Relaxed structures: TiN(001) on VN(001) (rock salt structure)

The metal film is strained to fit the substrate, and the learned potential PET-MAD placed it. DFT then relaxed the substrate's upper half and the film's two nearest planes, with the rest of the film rigid.

The substrate's slab alone (20 N and 20 V atoms), relaxed in r2SCAN+rVV10:
40
Lattice="2.894 5.788 0 -5.788 2.894 0 0 0 26.5701" pbc="T T F"
N -5.777 2.893 5.5
N -2.883 2.893 5.5
N 0.011 2.893 5.5
N -2.883 5.787 5.5
N 0.011 5.787 5.5
V -1.433 1.445 5.735
V -4.327 4.339 5.735
V -1.433 4.339 5.735
V 1.461 4.339 5.735
V -1.433 7.233 5.735
V 0 0 7.63
N -1.447 1.447 7.63
V -2.894 2.894 7.63
V 0 2.894 7.63
N -4.341 4.341 7.63
N -1.447 4.341 7.63
N 1.447 4.341 7.63
V -2.894 5.788 7.63
V 0 5.788 7.63
N -1.447 7.235 7.63
N -5.781 2.895 9.735
N -0.058 2.869 9.695
N -2.917 2.954 9.694
N 0.032 5.727 9.691
N -2.832 5.82 9.692
V -1.541 1.442 9.811
V 1.454 4.242 9.809
V -1.447 4.349 9.807
V -4.334 4.443 9.815
V -1.339 7.233 9.816
V -2.911 2.826 11.621
V -5.784 2.892 11.63
V 0.074 2.873 11.62
V -2.963 5.796 11.62
V 0.012 5.863 11.62
N -1.443 4.337 11.792
N -1.419 1.468 11.893
N -4.317 4.311 11.9
N 1.427 4.368 11.889
N -1.475 7.212 11.897

The substrate's slab alone (20 N and 20 V atoms), relaxed in r2SCAN+rVV10:
40
Lattice="2.894 5.788 0 -5.788 2.894 0 0 0 26.5701" pbc="T T F"
N -5.777 2.893 5.5
N -2.883 2.893 5.5
N 0.011 2.893 5.5
N -2.883 5.787 5.5
N 0.011 5.787 5.5
V -1.433 1.445 5.735
V -4.327 4.339 5.735
V -1.433 4.339 5.735
V 1.461 4.339 5.735
V -1.433 7.233 5.735
V 0 0 7.63
N -1.447 1.447 7.63
V -2.894 2.894 7.63
V 0 2.894 7.63
N -4.341 4.341 7.63
N -1.447 4.341 7.63
N 1.447 4.341 7.63
V -2.894 5.788 7.63
V 0 5.788 7.63
N -1.447 7.235 7.63
N -5.764 2.894 9.702
N -2.87 2.894 9.702
N 0.024 2.894 9.702
N -2.87 5.788 9.702
N 0.024 5.788 9.702
V -1.418 1.448 9.794
V -4.312 4.341 9.794
V -1.418 4.341 9.795
V 1.476 4.341 9.794
V -1.418 7.235 9.794
V -2.907 2.891 11.62
V -0.013 2.891 11.62
V -2.908 5.785 11.62
V -0.014 5.785 11.62
V 2.881 5.785 11.62
N -1.45 1.444 11.868
N -4.344 4.338 11.868
N -1.45 4.338 11.868
N 1.444 4.338 11.868
N -1.45 7.232 11.868

The strained film alone (20 N and 20 Ti atoms), relaxed in r2SCAN+rVV10:
40
Lattice="2.894 5.788 0 -5.788 2.894 0 0 0 26.5701" pbc="T T F"
N -1.633 2.244 13.965
N 0.682 3.98 13.965
N -3.369 4.559 13.965
N -1.054 6.295 13.965
N -2.791 8.611 13.965
Ti 0.393 1.955 14.143
Ti -3.659 2.533 14.143
Ti -1.343 4.27 14.143
Ti 0.972 6.006 14.143
Ti -3.08 6.585 14.143
N 0.393 1.955 16.172
Ti -1.633 2.244 16.169
N -3.659 2.534 16.172
Ti 0.682 3.981 16.169
N -1.343 4.27 16.172
Ti -3.369 4.56 16.169
N 0.972 6.007 16.172
Ti -1.054 6.296 16.169
N -3.08 6.585 16.172
Ti -2.79 8.611 16.169
Ti 0.392 1.954 18.327
N -1.633 2.244 18.327
Ti -3.659 2.533 18.327
N 0.682 3.98 18.327
Ti -1.344 4.269 18.327
N -3.37 4.559 18.327
Ti 0.971 6.006 18.327
N -1.055 6.295 18.327
Ti -3.08 6.585 18.327
N -2.791 8.61 18.327
N 0.392 1.954 20.44
Ti -1.633 2.244 20.44
N -3.659 2.533 20.44
Ti 0.682 3.98 20.44
N -1.344 4.269 20.44
Ti -3.37 4.559 20.44
N 0.971 6.006 20.44
Ti -1.055 6.295 20.44
N -3.08 6.585 20.44
Ti -2.791 8.61 20.44
